Relaxed surfaces of GaMgLi2 (F-43m)

Miller indices refer to the conventional cell with roughly a = 6.5 Å. A slab's termination, or an adsorbate's site, needn't be the most stable one. Unless it was free, the lattice is the bulk crystal's, which may come from another functional.

A (111) slab (4 Ga, 8 Li and 4 Mg atoms), relaxed in PBEsol with the first 6 atoms held:
16
Lattice="4.573 0 0 -2.2865 3.9603 0 0 0 28.3218" pbc="T T F"
Mg 0 0 11.827
Ga 0 2.64 12.761
Li 2.286 1.32 13.694
Li 0 0 14.628
Mg 0 2.64 15.561
Ga 2.286 1.32 16.495
Li 0 2.64 7.31
Mg 2.286 1.32 8.36
Ga 0 0 8.882
Li 0 2.64 10.018
Li 2.286 1.32 11.082
Li 0 0 17.312
Li 0 2.64 18.339
Mg 2.286 1.32 19.439
Ga 0 0 20.012
Li 0 2.64 21.084

A (111) slab (8 Ga, 16 Li and 8 Mg atoms), relaxed in PBEsol with the first 14 atoms held:
32
Lattice="4.573 0 0 0 7.9206 0 0 0 29.2552" pbc="T T F"
Mg 0 0 11.827
Mg 2.286 3.96 11.827
Ga 0 2.64 12.761
Ga 2.286 6.601 12.761
Li 2.286 1.32 13.694
Li 0 5.28 13.694
Li 0 0 14.628
Li 2.286 3.96 14.628
Mg 0 2.64 15.561
Mg 2.286 6.601 15.561
Ga 2.286 1.32 16.495
Ga 0 5.28 16.495
Li 0 0 17.428
Li 2.286 3.96 17.428
Li 0 2.687 7.416
Mg 2.286 1.046 8.108
Mg 0 5.496 8.135
Ga 2.286 3.848 8.856
Ga 0 0.107 9.117
Li 2.286 6.58 9.881
Li 0 2.661 10.057
Li 2.286 1.307 10.869
Li 0 5.291 10.926
Li 0 2.699 18.369
Li 2.286 6.528 18.362
Mg 2.286 1.259 19.249
Mg 0 5.343 19.494
Ga 2.286 3.873 20.105
Ga 0 0.11 20.422
Li 0 2.828 21.078
Li 2.286 6.403 21.189
Li 2.286 1.309 21.946

A (110) slab (7 Ga, 14 Li and 7 Mg atoms), relaxed in PBEsol:
28
Lattice="4.573 0 0 0 6.4672 0 0 0 28.0389" pbc="T T F"
Mg 2.286 1.459 6.942
Li 2.286 4.953 7.114
Ga 0 0.056 7.337
Li 0 3.153 7.277
Ga 2.286 3.153 9.232
Li 2.286 0.069 9.397
Mg 0 4.83 9.498
Li 0 1.645 9.577
Ga 0 0.016 11.747
Mg 2.286 1.634 11.702
Li 2.286 4.861 11.72
Li 0 3.235 11.845
Li 2.286 0.032 14.019
Li 0 1.613 14.019
Ga 2.286 3.237 14.019
Mg 0 4.894 14.019
Li 0 3.235 16.194
Ga 0 0.016 16.292
Mg 2.286 1.634 16.337
Li 2.286 4.861 16.319
Li 0 1.645 18.462
Mg 0 4.83 18.541
Li 2.286 0.069 18.641
Ga 2.286 3.153 18.807
Ga 0 0.056 20.702
Li 0 3.153 20.762
Li 2.286 4.953 20.925
Mg 2.286 1.459 21.097

A (331) slab (7 Ga, 14 Li and 7 Mg atoms), relaxed in PBEsol with the first 10 atoms held:
28
Lattice="4.573 0 0 2.2865 9.9666 0 0 0 24.3347" pbc="T T F"
Mg 2.286 8.917 10.498
Ga 4.573 7.344 10.869
Li 2.286 5.77 11.24
Li 4.573 4.196 11.611
Mg 2.286 2.623 11.982
Ga 4.573 1.049 12.353
Li 4.573 9.442 12.724
Li 2.286 7.868 13.095
Mg 4.573 6.295 13.466
Ga 2.286 4.721 13.836
Li 4.575 3.1 7.317
Mg 2.288 1.351 7.59
Ga 0.002 0.01 7.998
Li 4.572 8.501 8.298
Li 2.282 6.867 8.429
Mg 4.568 5.274 9.117
Ga 2.283 3.685 9.196
Li 4.572 2.124 9.81
Li 2.285 0.504 10.227
Li 4.578 3.177 14.032
Li 2.299 1.524 14.554
Mg 2.3 9.863 15.063
Ga 4.588 8.326 15.234
Li 2.303 6.932 15.712
Li 4.595 5.206 15.995
Ga 4.594 2.206 16.503
Mg 2.308 3.577 16.481
Li 2.303 0.462 17.092

A (100) slab (5 Ga, 10 Li and 5 Mg atoms), relaxed in PBEsol with the first 8 atoms held:
20
Lattice="4.573 0 0 0 4.573 0 0 0 28.8711" pbc="T T F"
Ga 0 0 12.01
Li 2.286 2.286 12.01
Li 2.286 0 13.627
Mg 0 2.286 13.627
Li 0 0 15.244
Ga 2.286 2.286 15.244
Mg 2.286 0 16.861
Li 0 2.286 16.861
Li 2.286 0 7.174
Mg 0 2.286 7.209
Ga 2.286 2.286 8.709
Li 0 0 8.873
Mg 2.286 0 10.381
Li 0 2.286 10.416
Ga 0 0 18.519
Li 2.286 2.286 18.459
Li 2.286 0 20.108
Mg 0 2.286 20.124
Ga 2.286 2.286 21.63
Li 0 0 22.08
